Relaxed structures from a DFT study of an interstitial O2 molecule in amorphous InGaZnO4

They can include metastable forms and reference structures, such as a clean host or a free molecule. Learned potentials proposed many of the starting structures, and made any amorphous part.

A periodic cell (24 Ga, 24 In, 98 O and 24 Zn atoms, charge -2), relaxed in HSE06:
170
Lattice="12.9211 0 0 0 12.9211 0 0 0 12.9211" pbc="T T T"
O 3.666 12.34 0.078
Ga 10.1 0.142 0.206
O 8.4 3.673 0.166
Ga 8.92 6.857 0.17
O 2.992 6.716 0.299
O 8.498 8.654 0.318
In 3.712 4.706 0.359
Zn 11.614 5.09 0.679
O 5.811 7.678 0.734
O 5.817 4.737 0.943
O 11.743 0.01 0.991
Ga 4.021 8.218 0.987
O 11.561 9.87 0.983
O 1.367 11.228 1.006
O 6.468 1.517 1.07
In 12.326 7.999 1.223
O 9.61 1.49 1.342
O 3.527 2.482 1.276
O 0.596 2.584 1.397
Ga 8.017 2.404 1.502
Ga 12.522 11.357 1.493
O 0.068 6.08 1.595
In 6.899 9.425 1.606
O 8.248 6.216 1.775
Ga 6.402 6.254 1.833
In 11.534 2.277 1.925
O 4.53 9.864 1.932
In 3.182 11.483 2.016
Zn 4.964 1.522 2.345
Ga 2.053 3.162 2.274
O 2.852 4.827 2.298
O 10.986 4.306 2.413
Zn 1.793 6.654 2.405
O 0.951 8.579 2.519
O 3.687 7.421 2.702
O 9.26 10.236 2.95
Zn 9.52 5.415 3.002
O 3.824 0.118 3.144
O 7.857 10.609 3.133
O 8.206 2.826 3.251
O 6.489 8.252 3.396
O 12.472 11.083 3.353
O 10.834 6.907 3.517
Zn 12.312 5.544 3.59
O 5.993 5.671 3.565
O 5.037 2.805 3.76
Zn 3.958 5.78 3.812
Ga 0.85 9.828 3.834
O 11.56 1.671 3.877
In 4.206 9.056 3.911
O 2.577 10.606 3.908
O 1.924 2.715 4.038
O 9.094 12.899 4.061
In 10.564 11.329 4.216
Zn 9.67 1.822 4.263
In 6.784 3.804 4.317
O 1.164 6.164 4.258
O 8.43 5.319 4.686
Ga 7.16 6.803 4.656
Ga 7.371 9.574 4.685
Ga 3.58 2.992 4.854
Ga 10.234 7.859 4.929
In 2.945 12.667 4.999
O 0.942 0.127 5.131
In 0.153 2.317 5.127
O 8.428 8.124 5.054
O 12.037 4.308 5.243
O 5.597 9.862 5.226
Ga 7.773 12.611 5.229
O 3.794 4.72 5.421
O 3.431 7.812 5.406
O 10.906 9.491 5.372
O 6.011 0.057 5.47
Ga 1.642 7.379 5.485
O 0.722 8.981 5.509
O 9.425 2.78 5.949
O 3.583 1.575 6.028
O 7.975 10.867 5.973
In 10.078 4.699 6.112
O 11.025 12.149 6.093
O 6.395 3.416 6.279
O 6.261 6.743 6.25
O 10.544 6.792 6.481
Ga 12.742 12.622 6.521
In 5.47 11.258 6.742
O 3.437 11.662 6.745
Zn 0.08 4.978 6.797
Zn 4.832 7.941 6.788
O 8.397 0.314 6.877
In 5.672 1.603 6.929
O 1.553 3.613 7.004
In 12.186 9.338 7.001
O 12.843 1.464 7.058
O 1.257 6.522 7.129
Zn 6.626 5.127 7.218
In 2.988 5.139 7.254
In 9.484 11.518 7.391
Ga 8.938 1.954 7.466
Zn 2.351 1.954 7.647
O 0.27 11.169 7.597
O 8.634 5.133 7.772
Ga 9.357 6.834 7.938
O 11.504 4.371 7.973
O 5.378 9.561 8.028
O 3.834 6.865 8.059
Zn 2.136 11.137 8.08
O 8.46 8.343 8.168
O 10.682 10.155 8.323
O 5.78 12.685 8.258
Zn 12.103 2.533 8.444
O 4.336 2.075 8.477
O 7.458 2.18 8.566
O 10.312 1.783 8.656
Zn 1.747 7.741 8.704
O 2.132 0.389 8.896
O 12.811 8.562 8.938
O 2.633 9.446 8.888
Zn 6.837 8.743 8.984
O 6.043 4.957 9.06
Zn 7.326 0.327 9.331
O 3.151 4.428 9.254
O 8.987 12.201 9.408
In 4.164 0.205 9.517
Zn 7.846 3.971 9.456
O 10.355 6.723 9.519
Ga 10.952 4.966 9.622
Zn 9.482 9.228 9.645
Ga 4.279 9.581 9.581
In 12.254 10.575 9.755
Ga 10.252 0.507 9.948
In 4.448 6.292 9.935
O 11.922 12.708 9.91
O 0.347 2.504 10.029
In 4.908 3.374 9.988
Ga 0.735 0.48 10.175
In 1.414 4.457 10.348
O 9.602 4.031 10.422
O 2.273 6.723 10.385
O 5.297 8.195 10.357
O 12.513 5.434 10.532
O 7.78 9.555 10.491
O 4.12 11.217 10.481
O 1.091 11.373 10.458
In 11.894 7.512 10.753
O 10.914 9.396 10.979
O 6.757 3.183 11.11
O 6.631 12.781 11.133
O 4.43 1.572 11.151
O 4.822 4.964 11.496
Zn 7.822 11.231 11.469
O 9.855 1.253 11.581
Zn 6.799 8.378 11.83
O 1.158 0.79 11.941
O 7.623 6.298 11.874
Ga 2.072 7.641 11.946
Ga 9.77 3.083 11.98
In 2.25 11.006 12.032
Zn 6.323 1.516 12.074
O 2.143 3.649 12.119
Zn 5.248 11.635 12.111
O 0.348 8.101 12.181
Zn 0.297 2.568 12.302
Ga 6.8 4.671 12.266
O 3.115 9.139 12.411
In 2.948 1.46 12.566
O 9.32 11.573 12.582
O 11.451 3.335 12.717
O 6.431 10.328 12.736
O 10.746 6.755 12.836
Zn 10.022 9.803 12.787

A periodic cell (24 Ga, 24 In, 96 O and 24 Zn atoms), relaxed in r2SCAN:
168
Lattice="12.9211 0 0 0 12.9211 0 0 0 12.9211" pbc="T T T"
O 3.671 12.344 0.065
Ga 10.007 0.113 0.243
O 8.398 3.704 0.161
Ga 8.929 6.881 0.213
O 8.509 8.686 0.304
In 3.726 4.674 0.422
O 3.062 6.716 0.397
Zn 11.612 5.051 0.715
O 1.34 11.176 0.949
O 5.86 4.711 1.022
O 11.468 9.824 1.024
O 6.423 1.501 1.055
O 5.911 7.79 1.058
Ga 4.068 8.239 1.089
O 11.633 12.878 1.107
O 3.518 2.504 1.277
In 12.256 7.942 1.286
O 9.554 1.497 1.364
O 0.588 2.553 1.415
Ga 12.501 11.285 1.412
Ga 7.955 2.426 1.456
In 6.924 9.716 1.462
O 0.073 6.018 1.636
O 8.32 6.223 1.836
In 11.524 2.231 1.897
Ga 6.489 6.214 1.856
O 4.502 9.901 2.029
In 3.13 11.511 1.984
Zn 4.925 1.507 2.331
Ga 2.035 3.162 2.296
O 2.854 4.829 2.374
Zn 1.79 6.639 2.423
O 11.006 4.232 2.496
O 0.908 8.551 2.56
O 3.673 7.473 2.813
Zn 9.562 5.384 3.04
O 3.722 0.165 3.123
O 8.121 2.889 3.202
O 7.498 10.576 3.156
O 12.483 11.115 3.298
O 10.878 6.911 3.495
Zn 12.34 5.495 3.614
O 4.966 2.82 3.731
O 6.065 5.908 3.666
O 11.511 1.528 3.911
Zn 3.918 5.852 3.887
Ga 0.745 9.803 3.859
O 2.437 10.673 3.914
O 9.152 0.006 4.004
In 3.943 9.169 4.018
O 1.891 2.663 4.055
Zn 9.525 1.955 4.179
In 11.166 12.352 4.235
In 6.674 3.825 4.285
O 1.175 6.124 4.297
O 8.326 8.065 4.558
O 8.497 5.184 4.75
Ga 7.418 9.643 4.68
Ga 3.531 2.998 4.878
Ga 7.313 6.6 4.944
Ga 10.224 7.884 4.885
In 2.841 12.702 4.974
Ga 7.795 12.557 5.129
O 0.786 0.088 5.218
In 0.161 2.32 5.228
O 5.628 9.463 5.224
O 12.069 4.253 5.271
O 3.892 4.72 5.433
O 6.016 12.899 5.365
Ga 1.578 7.347 5.544
O 3.363 7.804 5.498
O 0.664 8.962 5.532
O 10.737 9.514 5.46
O 9.521 2.706 5.946
O 3.555 1.537 6.019
O 7.841 10.834 6.034
In 10.123 4.638 6.19
O 6.431 3.345 6.251
O 11.107 12.272 6.286
O 10.424 6.771 6.427
O 6.381 6.689 6.468
O 3.469 11.506 6.578
In 5.543 11.164 6.651
O 8.397 0.255 6.804
Zn 0.116 4.932 6.842
Zn 4.875 7.92 6.782
Ga 12.823 12.66 6.839
In 5.654 1.525 6.875
O 1.623 3.613 6.896
In 12.094 9.262 7.009
O 0.006 1.531 7.21
O 1.245 6.49 7.194
Zn 6.622 4.961 7.305
In 3.036 5.147 7.267
In 9.475 11.443 7.346
Ga 8.932 1.887 7.434
Zn 2.345 2.003 7.707
O 0.338 11.071 7.659
O 8.643 5.059 7.822
Zn 2.225 10.835 7.835
Ga 9.298 6.795 7.947
O 11.516 4.391 8.005
O 8.466 8.364 8.034
O 5.379 9.551 8.024
O 3.872 6.863 8.084
O 5.745 12.632 8.187
O 4.344 2.064 8.445
O 10.693 10.157 8.353
O 7.441 2.136 8.524
Zn 12.052 2.549 8.572
O 10.268 1.794 8.68
Zn 1.733 7.681 8.768
O 2.099 0.447 8.901
Zn 6.866 8.719 8.933
O 12.81 8.513 8.957
O 2.64 9.37 8.965
O 6.053 4.908 9.125
Zn 7.287 0.302 9.272
O 3.149 4.409 9.267
O 8.954 12.168 9.405
In 4.119 0.171 9.464
Zn 7.864 3.875 9.489
O 10.312 6.767 9.53
Zn 9.542 9.136 9.6
Ga 4.317 9.548 9.604
Ga 10.928 5.003 9.651
In 12.31 10.56 9.742
O 11.927 12.722 9.801
Ga 10.233 0.476 9.937
In 4.891 3.327 10.008
In 4.476 6.267 9.969
O 0.326 2.561 10.106
Ga 0.738 0.459 10.21
O 9.601 4.032 10.447
In 1.415 4.502 10.394
O 5.356 8.167 10.357
O 7.856 9.499 10.432
O 2.29 6.69 10.461
O 4.102 11.196 10.463
O 1.071 11.409 10.522
O 12.48 5.454 10.58
In 11.924 7.516 10.802
O 10.942 9.401 10.981
O 4.412 1.529 11.14
O 6.77 3.142 11.123
O 6.639 12.772 11.082
Zn 7.865 11.229 11.298
O 9.861 1.212 11.596
O 4.852 4.938 11.558
Zn 6.863 8.36 11.783
O 1.093 0.804 11.987
Ga 9.76 3.056 11.986
O 7.564 6.342 11.962
Ga 2.104 7.616 12.038
In 2.308 10.941 11.999
Zn 5.245 11.697 12.048
Zn 6.299 1.477 12.058
O 2.14 3.666 12.159
Zn 0.28 2.6 12.284
Ga 6.781 4.659 12.267
O 0.376 8.09 12.263
O 3.191 9.103 12.454
O 6.355 10.271 12.531
In 2.915 1.464 12.563
Zn 10.023 9.806 12.697
O 9.175 11.541 12.675
O 11.425 3.311 12.763
O 10.753 6.734 12.877
